Relaxed structures: In0.5Al0.5As/In0.375Al0.625As0.875Sb0.125 on InAs(001)

Each layer is strained to the substrate's lattice, and an alloy is one quasirandom cell.

A superlattice of the two layers (Al27As46In21Sb2), relaxed in r2SCAN:
96
Lattice="8.6069 0 0 0 8.6069 0 0 0 33.868" pbc="T T T"
Al 4.313 4.315 0.581
Al 8.592 4.313 0.573
Al 4.313 8.595 0.599
In 8.587 8.596 0.587
As 2.15 4.299 1.842
As 6.452 4.392 1.913
As 2.258 0.009 1.961
As 6.339 8.52 2.032
In 2.191 2.192 3.436
In 6.419 2.189 3.427
In 2.188 6.419 3.419
Al 6.422 6.42 3.383
As 8.489 6.453 4.758
As 8.606 2.149 4.893
As 4.427 6.339 4.875
As 4.308 2.258 5.012
In 8.565 4.343 6.349
Al 4.34 4.339 6.355
In 4.343 8.565 6.358
In 8.563 8.563 6.352
As 2.258 4.421 7.714
As 6.342 4.306 7.835
As 2.148 8.498 7.828
As 6.455 0 7.949
In 2.189 2.189 9.181
Al 6.424 2.185 9.193
Al 2.185 6.424 9.169
Al 6.424 6.425 9.182
As 0 6.343 10.425
As 8.498 2.259 10.544
As 4.306 6.455 10.538
As 4.42 2.151 10.656
Al 4.338 4.339 11.898
Al 8.57 4.34 11.888
Al 4.339 8.57 11.912
In 8.566 8.567 11.902
As 2.151 4.308 13.119
As 2.26 -0.001 13.238
As 6.453 4.426 13.259
As 6.34 8.491 13.376
In 2.192 2.193 14.7
In 6.421 2.189 14.725
In 2.189 6.418 14.71
Al 6.421 6.421 14.759
As 8.523 6.453 16.098
As 0.014 2.15 16.168
As 4.391 6.339 16.216
As 4.296 2.258 16.286
Al 4.313 4.312 17.664
In 8.605 4.317 17.658
In -0.001 8.588 17.658
In 4.308 8.588 17.665
As 2.264 4.313 19.097
As 6.35 4.296 19.081
As 6.46 0.009 19.188
As 2.153 8.604 19.21
Al 6.432 2.182 20.425
Al 2.187 6.427 20.449
Al 6.432 6.429 20.387
Al 2.188 2.186 20.468
As 8.579 6.35 21.65
As 8.581 2.256 21.712
As 4.345 2.153 21.819
As 4.346 6.456 21.758
Al 4.412 4.335 23.111
Al 8.497 4.335 23.091
Al 4.413 8.576 23.116
In 8.522 8.578 23.124
Sb 2.146 4.396 24.519
As 6.456 4.404 24.527
Sb 2.259 8.521 24.644
As 6.35 8.509 24.639
In 6.416 2.186 26.032
Al 6.421 6.423 26.023
In 2.181 2.198 26.198
Al 2.175 6.413 26.209
As 8.563 6.449 27.388
As 4.341 6.337 27.498
As 8.559 2.149 27.566
As 4.346 2.257 27.677
Al 4.328 4.336 29.009
In 8.578 4.343 29.009
In 4.326 8.563 29.01
In 8.579 8.559 29.007
As 2.258 4.32 30.415
As 6.342 4.327 30.46
As 2.148 8.595 30.525
As 6.454 8.589 30.57
Al 2.183 2.184 31.773
Al 6.424 2.184 31.779
Al 2.183 6.428 31.778
Al 6.422 6.428 31.809
As 8.598 2.26 33.035
As 0.005 6.346 33.027
As 4.314 2.151 33.143
As 4.295 6.457 33.139
